Relaxed crystal structures

WS2 (P63/mmc), relaxed in PBE:
{"group": "P6_3/mmc", "cell": {"a": 3.188, "c": 14.873}, "sites": [["W", "2c", "1/3", "2/3", 0.25], ["S", "4f", "1/3", "2/3", 0.6444]]}

WS2 (C2/m), relaxed in PBE:
{"group": "C2/m", "cell": {"a": 15.16, "b": 3.205, "c": 5.723, "beta": 107.84}, "sites": [["W", "4i", 0.255, 0, 0.2028], ["S", "4i", 0.1293, 0, 0.8175], ["S", "4i", 0.3419, 0, 0.6547]]}

WS2 (P21/m), relaxed in PBE:
{"group": "P2_1/m", "cell": {"a": 5.59, "b": 3.19, "c": 22.168, "beta": 89.66}, "sites": [["W", "2e", 0.2003, 0.25, 0.0033], ["S", "2e", 0.9162, 0.25, 0.9209], ["S", "2e", 0.5797, 0.25, 0.0613], ["W", "2e", 0.5854, 0.25, 0.3334], ["W", "2e", 0.0854, 0.75, 0.3334], ["S", "2e", 0.9164, 0.25, 0.404], ["S", "2e", 0.9198, 0.25, 0.2629], ["S", "2e", 0.4164, 0.75, 0.404], ["S", "2e", 0.4198, 0.75, 0.2629]]}

WS2 (Pm), relaxed in PBE:
{"group": "Pm", "cell": {"a": 16.793, "b": 3.211, "c": 7.533, "beta": 106.58}, "sites": [["W", "1a", 0, 0, 0.5], ["W", "1b", 0.2012, 0.5, 0.4161], ["W", "1a", 0.3197, 0, 0.3406], ["W", "1b", 0.49, 0.5, 0.3667], ["W", "1a", 0.6587, 0, 0.4035], ["W", "1b", 0.8275, 0.5, 0.4479], ["S", "1b", 0.1113, 0.5, 0.6291], ["S", "1a", 0.0868, 0, 0.2684], ["S", "1a", 0.2791, 0, 0.6275], ["S", "1b", 0.2397, 0.5, 0.1303], ["S", "1a", 0.4546, 0, 0.5709], ["S", "1a", 0.4134, 0, 0.1406], ["S", "1b", 0.6212, 0.5, 0.6064], ["S", "1b", 0.5838, 0.5, 0.175], ["S", "1a", 0.7879, 0, 0.6483], ["S", "1a", 0.7548, 0, 0.2172], ["S", "1b", 0.9553, 0.5, 0.697], ["S", "1b", 0.9258, 0.5, 0.2661]]}

WS2 (P31m), relaxed in PBE:
{"group": "P31m", "cell": {"a": 5.724, "c": 6.809}, "sites": [["W", "3c", 0.2836, 0, 0.5], ["S", "1a", 0, 0, 0.7541], ["S", "2b", "1/3", "2/3", 0.7064], ["S", "3c", 0.6565, 0, 0.2766]]}

WS2 (Pm), relaxed in PBE:
{"group": "Pm", "cell": {"a": 16.977, "b": 3.17, "c": 7.66, "beta": 102.54}, "sites": [["W", "1a", 0, 0, 0.5], ["W", "1b", 0.1823, 0.5, 0.4208], ["W", "1a", 0.3381, 0, 0.4084], ["W", "1b", 0.5025, 0.5, 0.4114], ["W", "1a", 0.6668, 0, 0.4285], ["W", "1b", 0.8317, 0.5, 0.4585], ["S", "1b", 0.1116, 0.5, 0.6511], ["S", "1a", 0.0905, 0, 0.2552], ["S", "1b", 0.3082, 0.5, 0.6239], ["S", "1b", 0.2626, 0.5, 0.1932], ["S", "1a", 0.4671, 0, 0.619], ["S", "1a", 0.4281, 0, 0.1997], ["S", "1b", 0.628, 0.5, 0.632], ["S", "1b", 0.5956, 0.5, 0.2117], ["S", "1a", 0.7897, 0, 0.6578], ["S", "1a", 0.764, 0, 0.2377], ["S", "1b", 0.9515, 0.5, 0.6948], ["S", "1b", 0.9328, 0.5, 0.2784]]}

WS2 (P-3m1), relaxed in PBE:
{"group": "P-3m1", "cell": {"a": 3.21, "c": 7.042}, "sites": [["W", "1a", 0, 0, 0], ["S", "2d", "1/3", "2/3", 0.2239]]}

WS2 (P31m), relaxed in PBE:
{"group": "P31m", "cell": {"a": 5.603, "c": 14.397}, "sites": [["W", "3c", 0.2887, 0, 0.25], ["S", "1a", 0, 0, 0.3707], ["S", "2b", "1/3", "2/3", 0.3507], ["S", "3c", 0.657, 0, 0.1419], ["W", "1a", 0, 0, 0.7543], ["W", "2b", "1/3", "2/3", 0.7544], ["S", "3c", 0.3334, 0, 0.6463], ["S", "3c", 0.3332, 0, 0.8623]]}

WS2 (Pma2), relaxed in PBE:
{"group": "Pma2", "cell": {"a": 15.224, "b": 3.158, "c": 8.581}, "sites": [["W", "2c", 0.25, 0.2727, 0], ["W", "2c", 0.25, 0.6062, 0.3333], ["W", "2c", 0.25, 0.9394, 0.6667], ["S", "4d", 0.1487, 0.7388, 0.116], ["S", "4d", 0.1487, 0.0722, 0.4494], ["S", "4d", 0.1487, 0.4053, 0.7827]]}
